Relaxed structures from a DFT study of an N vacancy near the interface of Al2O3 on GaN(0001)

They can include metastable forms and reference structures, such as a clean host or a free molecule. Learned potentials proposed many of the starting structures, and made any amorphous part.

A periodic cell (Al52Ga75H4N74O79, charge +1), relaxed in r2SCAN:
284
Lattice="11.4785 0 0 -0.4415 11.47 0 -0.3313 -0.3754 23.6772" pbc="T T T"
N 0.784 10.088 0.041
N 8.709 2.518 0.117
N 2.507 4.018 0.076
N 10.886 4.811 0.132
N 6.537 0.171 0.229
N 0.32 1.702 0.192
N 4.789 6.261 0.205
N 6.972 8.512 0.171
N 3.905 9.362 0.188
N 1.685 7.063 0.251
N 10.015 7.815 0.311
N 9.142 10.908 0.289
Ga 5.164 1.495 0.679
Ga 2.15 2.201 0.705
Ga 2.544 10.632 0.747
Ga 10.463 3.019 0.786
Ga 7.344 3.798 0.753
Ga 4.295 4.472 0.77
Ga 1.197 5.252 0.804
Ga 3.487 7.575 0.833
Ga 0.336 8.355 0.842
Ga 5.666 9.819 0.835
Ga 10.961 11.346 0.804
Ga 8.286 0.754 0.858
Ga 9.504 6.009 0.877
Ga 6.593 6.719 0.865
Ga 8.68 9.1 0.907
N 5.182 1.452 2.663
N 2.104 2.207 2.672
N 10.493 2.979 2.728
N 7.388 3.743 2.718
N 4.296 4.494 2.725
N 1.212 5.268 2.741
N 2.537 10.626 2.707
N 10.948 11.381 2.741
N 8.281 0.706 2.778
N 9.599 6.022 2.803
N 6.522 6.794 2.795
N 3.43 7.566 2.762
N 0.344 8.334 2.77
N 8.716 9.101 2.821
N 5.646 9.859 2.765
Ga 3.425 0.941 3.345
Ga 6.501 0.192 3.376
Ga 0.349 1.701 3.367
Ga 8.725 2.487 3.396
Ga 5.622 3.218 3.358
Ga 2.535 3.98 3.369
Ga 10.938 4.75 3.411
Ga 7.832 5.507 3.426
Ga 4.744 6.275 3.387
Ga 1.663 7.048 3.403
Ga 10.054 7.819 3.417
Ga 6.952 8.586 3.437
Ga 3.863 9.362 3.382
Ga 0.791 10.118 3.407
Ga 9.174 10.896 3.409
N 6.512 0.184 5.32
N 3.419 0.937 5.301
N 0.341 1.694 5.319
N 8.734 2.472 5.341
N 5.636 3.225 5.307
N 2.532 3.985 5.322
N 4.75 6.29 5.329
N 1.656 7.043 5.345
N 3.862 9.358 5.327
N 0.778 10.106 5.346
N 10.937 4.749 5.354
N 7.841 5.517 5.355
N 10.056 7.811 5.357
N 6.961 8.593 5.368
N 9.178 10.885 5.351
Ga 4.306 4.499 5.941
Ga 11.385 -0.084 5.998
Ga 8.281 0.681 5.976
Ga 5.179 1.446 5.958
Ga 2.098 2.2 5.978
Ga 10.505 2.962 5.993
Ga 7.398 3.734 5.977
Ga 1.22 5.261 6
Ga 9.609 6.026 5.989
Ga 6.52 6.801 5.974
Ga 3.423 7.57 5.963
Ga 0.341 8.324 5.999
Ga 8.741 9.098 5.993
Ga 5.626 9.875 5.974
Ga 2.538 10.63 5.979
N -0.081 -0.099 7.949
N 8.286 0.667 7.923
N 5.17 1.447 7.9
N 2.091 2.196 7.934
N 10.514 2.95 7.947
N 7.407 3.735 7.919
N 4.309 4.509 7.878
N 9.604 6.02 7.931
N 6.534 6.815 7.91
N 3.421 7.573 7.906
N 0.343 8.311 7.946
N 8.76 9.091 7.936
N 5.626 9.883 7.916
N 2.527 10.625 7.923
N 1.213 5.258 7.965
Ga 8.734 2.448 8.55
Ga 5.626 3.229 8.515
Ga 2.567 3.974 8.543
Ga 4.761 6.299 8.497
Ga 6.972 8.618 8.528
Ga 3.857 9.363 8.546
Ga 6.506 0.203 8.568
Ga 3.417 0.926 8.582
Ga 0.343 1.664 8.628
Ga 10.901 4.746 8.587
Ga 7.837 5.527 8.567
Ga 1.673 7.055 8.581
Ga 10.062 7.789 8.594
Ga 0.784 10.082 8.617
Ga 9.189 10.88 8.588
N 5.623 3.246 10.441
N 4.775 6.319 10.417
N 6.482 0.251 10.515
N 3.394 0.917 10.534
N 8.739 2.45 10.483
N 2.599 3.969 10.499
N 7.809 5.531 10.526
N 10.066 7.753 10.543
N 6.984 8.665 10.457
N 3.851 9.373 10.483
N 9.212 10.887 10.533
N 0.339 1.628 10.617
N 10.876 4.741 10.559
N 1.696 7.027 10.561
N 0.795 10.017 10.578
Ga 7.389 3.715 11.044
Ga 1.226 5.212 10.997
Ga 10.477 2.923 11.137
Ga 4.372 4.555 11.068
Ga 6.505 6.867 11.073
Ga 3.486 7.587 11.089
Ga 8.769 9.11 11.094
Ga 5.628 9.923 11.068
Ga 8.277 0.67 11.185
Ga 5.132 1.514 11.173
Ga 2.115 2.204 11.181
Ga 0.337 8.234 11.249
Ga 2.533 10.605 11.204
Ga 9.534 6.019 11.269
Ga -0.514 11.268 11.302
H 8.317 0.628 12.72
O 1.138 5.017 12.829
O 6.576 7.383 12.839
O 7.314 3.342 12.862
O 4.791 4.781 12.909
O 3.882 7.513 12.892
O 9.072 8.966 12.924
O 5.33 10.005 12.882
O 4.745 1.931 12.956
O 1.826 2.425 13.018
O 10.411 2.99 13.074
O 9.036 6.137 13.126
O -0.251 10.703 13.101
O 2.553 10.824 13.085
O 0.232 7.847 13.154
Al 5.608 3.298 13.725
Al 8.137 7.672 13.652
Al 0.533 3.576 13.774
Al 5.293 8.394 13.805
Al 8.739 2.88 13.861
Al 4.046 6.069 13.908
Al 0.866 6.376 13.916
Al 4.157 10.905 13.944
Al 10.572 9.189 14.065
Al 1.139 11.113 14.299
Al 2.88 2.359 14.455
O 8.679 1.327 14.766
O -0.262 5.229 14.806
O 2.446 6.196 14.759
Al 9.367 5.736 14.887
O 6.969 8.624 14.851
O 5.557 0.46 15.013
O 4.114 3.579 14.957
O 4.249 9.425 14.977
O 8.975 4.023 15.138
O 5.083 6.86 15.073
O 9.669 7.63 15.088
O 3.079 0.72 15.201
O 0.452 0.764 15.195
O 6.657 2.953 15.199
O 0.729 9.602 15.229
O 9.457 10.244 15.224
O 1.393 3.128 15.336
Al 10.175 0.498 15.371
Al 7.041 1.166 15.589
O 7.546 5.951 15.654
Al 7.967 9.644 15.933
Al 6.511 7.324 16.119
Al 7.463 4.213 16.22
Al 4.517 0.837 16.493
Al 2.445 6.507 16.499
Al 0.659 1.985 16.627
Al -0.101 5.074 16.598
O 7.258 11.087 16.566
Al 4.286 3.95 16.667
Al 4.091 9.169 16.665
O 10.359 1.453 16.842
O 9.773 5.827 16.906
O 0.763 6.534 16.883
O 2.616 8.221 16.871
Al 0.992 9.082 16.886
Al 9.64 7.624 16.985
O 7.988 8.277 17.076
O 6.156 1.442 17.212
O 3.81 2.361 17.27
O 5.882 4.509 17.252
O 3.205 5.197 17.413
O 5.351 8.069 17.36
O 10.777 8.912 17.433
O 0.048 3.58 17.503
O 3.989 10.759 17.475
O 8.513 3.807 17.712
Al 9.542 2.437 18.013
Al 7.137 0.351 18.081
O 1.53 1.415 18.147
O 1.555 9.854 18.484
Al 9.1 5.366 18.565
O 8.489 1.175 18.757
Al 3.25 2.306 18.94
Al 5.826 4.632 19.02
O 9.688 7.201 18.969
Al 5.08 7.683 19.067
Al 10.278 9.328 19.101
Al 1.535 -0.023 19.22
O 5.914 10.772 19.267
O -0.634 11.044 19.312
Al 0.296 3.484 19.381
O 2.127 3.68 19.395
O 10.676 4.958 19.44
Al 2.928 5.32 19.384
O 4.655 6.008 19.386
O 3.751 8.807 19.449
O 8.688 10.118 19.395
Al 4.093 10.652 19.372
O 10.539 2.219 19.504
O 7.48 5.251 19.48
O 1.662 6.633 19.476
O 3.399 0.609 19.618
Al 9.852 0.513 19.698
O 4.801 3.312 19.66
Al 1.937 8.442 19.655
Al -0.216 6.67 19.807
Al 7.117 9.661 19.882
O 6.515 8.057 19.963
O 0.095 8.505 20.079
O 1.578 -0.281 21.147
Al 7.607 5.154 21.233
O 6.712 2.088 21.308
O 0.51 3.654 21.327
O 3.096 5.131 21.319
O 3.977 10.621 21.335
O 9.294 0.643 21.43
Al 5.237 2.963 21.534
O 2.027 8.645 21.476
O 3.42 2.3 21.567
O 8.883 3.927 21.575
O 5.9 4.805 21.604
O 10.76 6.324 21.55
Al 3.169 0.465 21.68
O 7.243 9.716 21.658
O 7.994 6.811 21.78
O 4.826 7.632 21.756
O 10.007 9.239 21.769
Al 0.467 9.587 21.773
Al 8.304 2.147 21.909
Al 2.229 3.652 21.857
Al 10.575 4.544 21.926
Al 6.618 8.036 21.915
Al 4.515 5.891 22.026
Al 3.656 8.999 22.008
Al 8.755 10.474 22.149
Al 9.61 7.507 22.167
H -0.032 1.306 22.847
H 6.233 -0.237 22.885
H 1.357 6.723 22.908
N 3.094 0.523 23.655
N 5.28 2.904 23.658

A periodic cell (Al52Ga75H4N74O79, charge +2, net moment 1 μB), relaxed in r2SCAN:
284
Lattice="11.4785 0 0 -0.4415 11.47 0 -0.3313 -0.3754 23.6772" pbc="T T T"
N 0.788 10.104 0.033
N 8.723 2.497 0.108
N 2.521 4.015 0.065
N 10.918 4.802 0.103
N 6.538 0.188 0.221
N 0.321 1.708 0.184
N 4.753 6.27 0.193
N 1.673 7.071 0.241
N 6.97 8.549 0.166
N 3.903 9.373 0.181
N 10.033 7.848 0.301
N 9.15 10.902 0.279
Ga 5.137 1.478 0.683
Ga 2.148 2.205 0.702
Ga 2.542 10.641 0.744
Ga 10.472 3.019 0.786
Ga 7.292 3.599 0.78
Ga 4.29 4.473 0.775
Ga 1.233 5.248 0.794
Ga 3.454 7.598 0.828
Ga 0.357 8.391 0.842
Ga 5.65 9.858 0.833
Ga 10.965 11.355 0.801
Ga 8.298 0.727 0.858
Ga 9.74 6.072 0.919
Ga 6.425 6.879 0.907
Ga 8.684 9.111 0.913
N 5.182 1.457 2.662
N 2.107 2.213 2.667
N 10.497 2.986 2.723
N 7.39 3.743 2.701
N 4.297 4.502 2.724
N 1.216 5.275 2.732
N 2.539 10.633 2.703
N 10.95 11.387 2.736
N 8.284 0.709 2.775
N 9.614 6.032 2.801
N 6.517 6.807 2.794
N 3.429 7.574 2.756
N 0.347 8.343 2.767
N 8.719 9.108 2.821
N 5.647 9.868 2.761
Ga 6.503 0.201 3.384
Ga 3.424 0.945 3.352
Ga 0.355 1.704 3.37
Ga 8.739 2.484 3.404
Ga 5.61 3.222 3.369
Ga 2.535 3.982 3.375
Ga 10.956 4.742 3.428
Ga 7.835 5.513 3.401
Ga 4.726 6.277 3.404
Ga 1.663 7.055 3.408
Ga 10.062 7.845 3.437
Ga 3.863 9.371 3.387
Ga 0.796 10.129 3.413
Ga 9.182 10.905 3.418
Ga 6.957 8.612 3.453
N 6.516 0.19 5.32
N 3.422 0.944 5.301
N 0.344 1.7 5.317
N 8.738 2.479 5.337
N 5.64 3.232 5.305
N 2.534 3.992 5.321
N 7.846 5.524 5.327
N 4.752 6.297 5.331
N 1.659 7.049 5.343
N 3.865 9.365 5.326
N 0.781 10.113 5.346
N 10.941 4.755 5.356
N 10.06 7.819 5.361
N 6.964 8.6 5.37
N 9.181 10.892 5.351
Ga 4.307 4.504 5.949
Ga 11.39 -0.077 6.006
Ga 8.284 0.686 5.983
Ga 5.181 1.451 5.965
Ga 2.101 2.206 5.985
Ga 10.51 2.966 6.001
Ga 7.403 3.743 5.977
Ga 1.226 5.269 6.009
Ga 9.61 6.032 5.991
Ga 6.525 6.805 5.975
Ga 3.424 7.579 5.972
Ga 0.347 8.332 6.008
Ga 8.745 9.107 6.004
Ga 5.627 9.882 5.983
Ga 2.541 10.637 5.986
N 8.291 0.674 7.923
N 5.174 1.454 7.9
N 2.095 2.203 7.935
N 10.518 2.956 7.946
N 7.412 3.744 7.912
N 4.313 4.515 7.879
N 9.606 6.026 7.927
N 6.54 6.82 7.905
N 3.425 7.58 7.907
N 0.347 8.318 7.948
N 8.764 9.098 7.939
N 5.63 9.889 7.918
N 2.531 10.632 7.924
N -0.077 -0.092 7.951
N 1.218 5.265 7.965
Ga 5.632 3.235 8.518
Ga 2.571 3.98 8.549
Ga 4.766 6.306 8.501
Ga 6.976 8.623 8.532
Ga 6.511 0.209 8.572
Ga 3.421 0.933 8.588
Ga 0.348 1.67 8.635
Ga 8.738 2.455 8.553
Ga 10.905 4.753 8.59
Ga 7.841 5.533 8.571
Ga 1.678 7.062 8.588
Ga 10.066 7.794 8.598
Ga 3.861 9.37 8.553
Ga 0.789 10.089 8.624
Ga 9.194 10.888 8.595
N 5.63 3.253 10.439
N 4.781 6.325 10.416
N 6.489 0.256 10.515
N 3.398 0.924 10.535
N 8.744 2.457 10.482
N 2.604 3.975 10.501
N 7.815 5.537 10.525
N 10.071 7.759 10.544
N 6.99 8.669 10.457
N 3.855 9.38 10.486
N 9.217 10.894 10.536
N 0.345 1.635 10.619
N 10.88 4.748 10.558
N 1.701 7.034 10.563
N 0.8 10.024 10.582
Ga 7.394 3.721 11.047
Ga 1.231 5.218 10.999
Ga 10.481 2.93 11.138
Ga 4.378 4.561 11.069
Ga 6.511 6.871 11.077
Ga 3.492 7.593 11.092
Ga 8.775 9.116 11.098
Ga 5.635 9.927 11.067
Ga 8.281 0.677 11.188
Ga 5.139 1.52 11.173
Ga 2.121 2.211 11.187
Ga 2.538 10.613 11.21
Ga 9.539 6.024 11.269
Ga 0.342 8.241 11.252
Ga -0.509 11.276 11.308
H 8.322 0.638 12.722
O 1.141 5.025 12.828
O 6.584 7.386 12.841
O 7.321 3.35 12.863
O 4.798 4.785 12.907
O 3.89 7.515 12.893
O 9.079 8.973 12.926
O 5.343 10.005 12.881
O 4.758 1.932 12.953
O 1.827 2.433 13.023
O 10.413 2.998 13.073
O 9.041 6.142 13.123
O -0.244 10.715 13.106
O 2.562 10.833 13.09
O 0.238 7.857 13.155
Al 5.612 3.301 13.722
Al 8.145 7.678 13.653
Al 0.532 3.586 13.772
Al 5.301 8.395 13.803
Al 8.744 2.883 13.861
Al 4.052 6.07 13.908
Al 0.872 6.385 13.915
Al 4.17 10.904 13.936
Al 10.579 9.199 14.065
Al 1.146 11.124 14.307
Al 2.872 2.37 14.466
O 8.68 1.331 14.769
O -0.26 5.239 14.802
O 2.452 6.199 14.758
Al 9.373 5.737 14.881
O 6.976 8.626 14.854
O 5.555 0.463 15.011
O 4.112 3.587 14.953
O 4.257 9.426 14.972
O 8.982 4.025 15.141
O 5.088 6.859 15.077
O 9.671 7.63 15.088
O 3.071 0.734 15.212
O 0.453 0.772 15.204
O 6.657 2.958 15.199
O 0.735 9.609 15.232
O 9.463 10.248 15.231
O 1.385 3.143 15.342
Al 10.176 0.503 15.374
Al 7.04 1.171 15.585
O 7.558 5.956 15.658
Al 7.971 9.648 15.933
Al 6.517 7.325 16.118
Al 7.468 4.218 16.215
Al 4.515 0.841 16.486
Al 2.455 6.512 16.496
Al 0.655 1.995 16.628
Al -0.089 5.078 16.59
O 7.257 11.09 16.564
Al 4.289 3.956 16.66
Al 4.098 9.172 16.659
O 10.358 1.464 16.847
O 9.786 5.829 16.92
O 0.774 6.537 16.884
O 2.626 8.224 16.877
Al 0.999 9.079 16.883
Al 9.642 7.624 16.975
O 7.995 8.284 17.083
O 6.152 1.447 17.21
O 5.884 4.52 17.243
O 3.811 2.37 17.267
O 3.212 5.203 17.42
O 5.357 8.073 17.361
O 10.786 8.902 17.435
O 0.057 3.595 17.515
O 3.991 10.761 17.473
O 8.509 3.813 17.718
Al 9.526 2.436 18.016
Al 7.131 0.351 18.075
O 1.53 1.432 18.16
O 1.562 9.856 18.485
Al 9.105 5.368 18.569
O 8.48 1.172 18.763
Al 3.236 2.302 18.925
Al 5.83 4.636 19.003
O 9.691 7.196 18.988
Al 5.085 7.684 19.063
Al 10.284 9.328 19.094
Al 1.537 -0.022 19.215
O 5.915 10.768 19.264
O -0.63 11.045 19.302
Al 0.3 3.472 19.374
O 2.134 3.682 19.407
Al 2.929 5.324 19.374
O 4.662 6.01 19.403
O 8.696 10.118 19.404
Al 4.095 10.653 19.362
O 10.53 2.22 19.505
O 10.666 4.945 19.489
O 7.477 5.255 19.483
O 1.662 6.634 19.478
O 3.758 8.806 19.463
O 3.402 0.611 19.617
Al 9.854 0.51 19.688
O 4.814 3.317 19.659
Al 1.941 8.444 19.651
Al -0.21 6.673 19.809
Al 7.121 9.66 19.872
O 6.521 8.053 19.966
O 0.099 8.512 20.081
O 1.579 -0.278 21.143
Al 7.603 5.152 21.229
O 6.709 2.079 21.325
O 0.515 3.629 21.328
O 3.093 5.134 21.317
O 3.984 10.628 21.336
O 9.302 0.645 21.427
Al 5.234 2.961 21.503
O 2.029 8.645 21.477
O 3.432 2.299 21.566
O 8.875 3.928 21.589
O 5.907 4.8 21.639
O 10.773 6.335 21.561
Al 3.173 0.467 21.664
O 7.246 9.717 21.653
Al 2.236 3.647 21.836
O 7.99 6.8 21.811
O 4.833 7.635 21.767
O 10.011 9.241 21.768
Al 0.471 9.59 21.759
Al 8.311 2.141 21.891
Al 10.581 4.545 21.873
Al 6.62 8.041 21.899
Al 4.514 5.894 22.003
Al 3.659 9.005 21.994
Al 9.613 7.514 22.15
Al 8.759 10.475 22.134
H -0.03 1.314 22.84
H 6.231 -0.22 22.876
H 1.345 6.733 22.898
N 3.085 0.526 23.647
N 5.257 2.891 23.66

A periodic cell (Al52Ga75H4N74O79, charge +2, net moment 1 μB), relaxed in r2SCAN:
284
Lattice="11.4785 0 0 -0.4415 11.47 0 -0.3313 -0.3754 23.6772" pbc="T T T"
N 0.785 10.103 0.035
N 8.717 2.497 0.113
N 2.516 4.015 0.056
N 10.912 4.8 0.105
N 6.532 0.187 0.223
N 0.315 1.708 0.186
N 4.748 6.269 0.199
N 1.666 7.069 0.243
N 6.964 8.549 0.169
N 3.897 9.371 0.18
N 10.026 7.848 0.306
N 9.144 10.905 0.279
Ga 5.13 1.477 0.683
Ga 2.144 2.206 0.699
Ga 2.537 10.64 0.746
Ga 10.467 3.018 0.79
Ga 7.285 3.599 0.784
Ga 4.283 4.471 0.775
Ga 1.23 5.245 0.792
Ga 3.447 7.598 0.831
Ga 0.351 8.39 0.844
Ga 5.643 9.857 0.835
Ga 10.959 11.354 0.802
Ga 8.292 0.727 0.86
Ga 9.735 6.071 0.921
Ga 6.42 6.879 0.911
Ga 8.678 9.114 0.915
N 5.176 1.456 2.663
N 2.101 2.213 2.666
N 10.49 2.985 2.727
N 7.383 3.743 2.705
N 4.29 4.5 2.724
N 1.21 5.273 2.731
N 2.533 10.631 2.705
N 10.943 11.386 2.738
N 8.277 0.709 2.777
N 9.607 6.031 2.803
N 6.511 6.806 2.798
N 3.423 7.573 2.759
N 0.34 8.342 2.769
N 8.712 9.108 2.823
N 5.64 9.867 2.763
Ga 6.495 0.2 3.386
Ga 3.417 0.945 3.353
Ga 0.349 1.703 3.371
Ga 8.732 2.483 3.408
Ga 5.603 3.22 3.371
Ga 2.528 3.981 3.376
Ga 10.95 4.742 3.429
Ga 7.829 5.512 3.405
Ga 4.72 6.276 3.405
Ga 1.656 7.053 3.408
Ga 10.054 7.844 3.438
Ga 3.856 9.37 3.39
Ga 0.789 10.127 3.413
Ga 9.174 10.905 3.42
Ga 6.95 8.611 3.456
N 6.508 0.189 5.323
N 3.414 0.943 5.302
N 0.336 1.699 5.318
N 8.729 2.477 5.341
N 5.633 3.231 5.307
N 2.528 3.99 5.322
N 7.838 5.522 5.331
N 4.745 6.296 5.333
N 1.652 7.048 5.344
N 3.858 9.363 5.329
N 0.773 10.111 5.346
N 10.934 4.755 5.357
N 10.051 7.818 5.363
N 6.956 8.6 5.373
N 9.173 10.891 5.354
Ga 11.382 -0.079 6.007
Ga 8.276 0.685 5.988
Ga 5.174 1.45 5.967
Ga 2.093 2.204 5.985
Ga 10.502 2.965 6.002
Ga 7.395 3.742 5.982
Ga 4.301 4.503 5.951
Ga 1.218 5.268 6.009
Ga 9.602 6.031 5.994
Ga 6.518 6.804 5.979
Ga 3.417 7.578 5.973
Ga 0.34 8.33 6.01
Ga 8.736 9.106 6.008
Ga 5.619 9.882 5.988
Ga 2.533 10.635 5.986
N 8.281 0.672 7.93
N 5.166 1.452 7.902
N 2.087 2.2 7.936
N 10.509 2.955 7.946
N 7.403 3.742 7.918
N 4.308 4.513 7.881
N 9.597 6.024 7.929
N 6.533 6.82 7.909
N 3.417 7.578 7.908
N 0.339 8.315 7.95
N 8.755 9.097 7.942
N 5.622 9.89 7.923
N 2.521 10.629 7.925
N -0.087 -0.096 7.95
N 1.209 5.264 7.965
Ga 5.623 3.232 8.524
Ga 2.563 3.979 8.545
Ga 4.759 6.305 8.503
Ga 6.967 8.623 8.539
Ga 6.5 0.211 8.582
Ga 3.414 0.928 8.586
Ga 0.336 1.667 8.63
Ga 8.73 2.454 8.558
Ga 10.897 4.751 8.592
Ga 7.832 5.532 8.576
Ga 1.67 7.06 8.59
Ga 10.057 7.793 8.601
Ga 3.853 9.368 8.554
Ga 0.779 10.087 8.625
Ga 9.185 10.886 8.601
N 5.619 3.247 10.449
N 4.774 6.325 10.418
N 6.473 0.263 10.529
N 3.39 0.916 10.533
N 8.737 2.455 10.487
N 2.598 3.974 10.495
N 7.805 5.535 10.531
N 10.06 7.757 10.545
N 6.979 8.671 10.465
N 3.847 9.378 10.485
N 9.207 10.893 10.542
N 0.33 1.629 10.61
N 10.873 4.746 10.56
N 1.695 7.03 10.564
N 0.789 10.02 10.582
Ga 7.387 3.718 11.049
Ga 1.225 5.215 10.999
Ga 10.476 2.928 11.143
Ga 4.37 4.562 11.068
Ga 6.502 6.872 11.084
Ga 3.485 7.594 11.094
Ga 8.766 9.115 11.104
Ga 5.622 9.931 11.077
Ga 8.272 0.677 11.196
Ga 5.114 1.522 11.187
Ga 2.106 2.205 11.159
Ga 2.527 10.604 11.21
Ga 9.533 6.023 11.274
Ga 0.333 8.236 11.252
Ga -0.517 11.271 11.314
H 8.315 0.63 12.731
O 1.143 5.01 12.828
O 6.58 7.388 12.849
O 7.316 3.332 12.863
O 4.816 4.798 12.901
O 3.896 7.526 12.894
O 9.076 8.972 12.931
O 5.325 10.022 12.887
O 4.683 1.975 12.977
O 1.828 2.406 12.988
O 10.423 2.993 13.08
O 9.041 6.141 13.129
O 0.23 7.84 13.148
O -0.249 10.709 13.113
O 2.55 10.809 13.085
Al 5.62 3.318 13.731
Al 8.143 7.677 13.661
Al 0.566 3.556 13.766
Al 5.301 8.414 13.807
Al 8.751 2.888 13.868
Al 4.069 6.078 13.901
Al 0.88 6.377 13.909
Al 4.145 10.916 13.962
Al 10.578 9.191 14.073
Al 1.146 11.088 14.318
Al 2.959 2.332 14.368
O 2.466 6.191 14.74
O 8.699 1.335 14.772
O -0.241 5.25 14.822
O 4.133 3.593 14.946
Al 9.389 5.742 14.885
O 6.972 8.634 14.855
O 5.583 0.475 15
O 4.265 9.438 14.985
O 8.976 4.041 15.136
O 5.083 6.865 15.09
O 9.655 7.636 15.094
O 0.488 0.741 15.236
O 3.127 0.699 15.172
O 6.671 2.963 15.199
O 0.725 9.555 15.226
O 9.467 10.261 15.236
O 1.447 3.107 15.298
Al 10.204 0.516 15.381
Al 7.061 1.177 15.585
O 7.564 5.971 15.682
Al 7.973 9.66 15.927
Al 6.514 7.339 16.126
Al 7.464 4.23 16.214
Al 4.538 0.85 16.483
Al 2.5 6.536 16.466
Al 0.701 2.031 16.611
Al -0.05 5.161 16.606
O 7.261 11.096 16.566
Al 4.272 3.956 16.653
Al 4.119 9.195 16.672
O 10.385 1.55 16.812
O 0.787 6.682 16.806
O 9.808 5.845 16.932
O 2.677 8.227 16.88
Al 0.978 8.944 16.863
Al 9.611 7.635 16.985
O 7.978 8.305 17.09
O 6.168 1.459 17.21
O 5.869 4.52 17.238
O 3.815 2.366 17.264
O 3.182 5.202 17.409
O 5.368 8.086 17.373
O 10.755 8.904 17.437
O 0.174 3.672 17.499
O 4.012 10.779 17.485
O 8.511 3.827 17.713
Al 9.501 2.434 18.006
Al 7.127 0.347 18.075
O 1.543 1.441 18.159
O 1.544 9.82 18.465
Al 9.104 5.373 18.575
O 8.488 1.162 18.751
Al 3.235 2.295 18.923
Al 5.824 4.633 18.997
O 9.669 7.189 19.002
Al 5.083 7.686 19.068
Al 10.292 9.35 19.091
Al 1.548 -0.038 19.185
O 5.925 10.769 19.273
O -0.625 11.064 19.285
Al 0.312 3.486 19.355
O 2.15 3.679 19.433
Al 2.921 5.33 19.373
O 4.652 6.009 19.389
O 8.705 10.126 19.424
Al 4.105 10.654 19.375
O 10.531 2.24 19.471
O 10.666 4.95 19.486
O 7.469 5.25 19.483
O 1.64 6.633 19.458
O 3.757 8.809 19.473
O 3.401 0.601 19.615
Al 1.934 8.444 19.648
Al 9.865 0.525 19.69
O 4.819 3.31 19.659
Al -0.231 6.679 19.825
Al 7.129 9.655 19.874
O 6.52 8.051 19.971
O 0.086 8.514 20.087
O 1.578 -0.291 21.133
Al 7.595 5.152 21.229
O 6.708 2.074 21.327
O 0.508 3.628 21.323
O 3.086 5.147 21.317
O 3.983 10.627 21.343
O 9.311 0.656 21.427
Al 5.233 2.957 21.501
O 2.024 8.633 21.476
O 3.432 2.295 21.565
O 8.869 3.928 21.588
O 5.899 4.799 21.641
O 10.764 6.333 21.57
Al 3.165 0.463 21.662
O 7.246 9.717 21.657
Al 2.233 3.647 21.819
O 7.983 6.798 21.815
O 4.83 7.632 21.768
O 10.009 9.243 21.779
Al 0.468 9.586 21.762
Al 8.308 2.144 21.898
Al 10.577 4.541 21.875
Al 6.616 8.041 21.903
Al 4.509 5.893 22.011
Al 3.653 9.001 21.993
Al 8.758 10.48 22.131
Al 9.604 7.516 22.155
H -0.038 1.315 22.842
H 6.224 -0.221 22.878
H 1.341 6.733 22.9
N 3.079 0.524 23.647
N 5.252 2.889 23.661
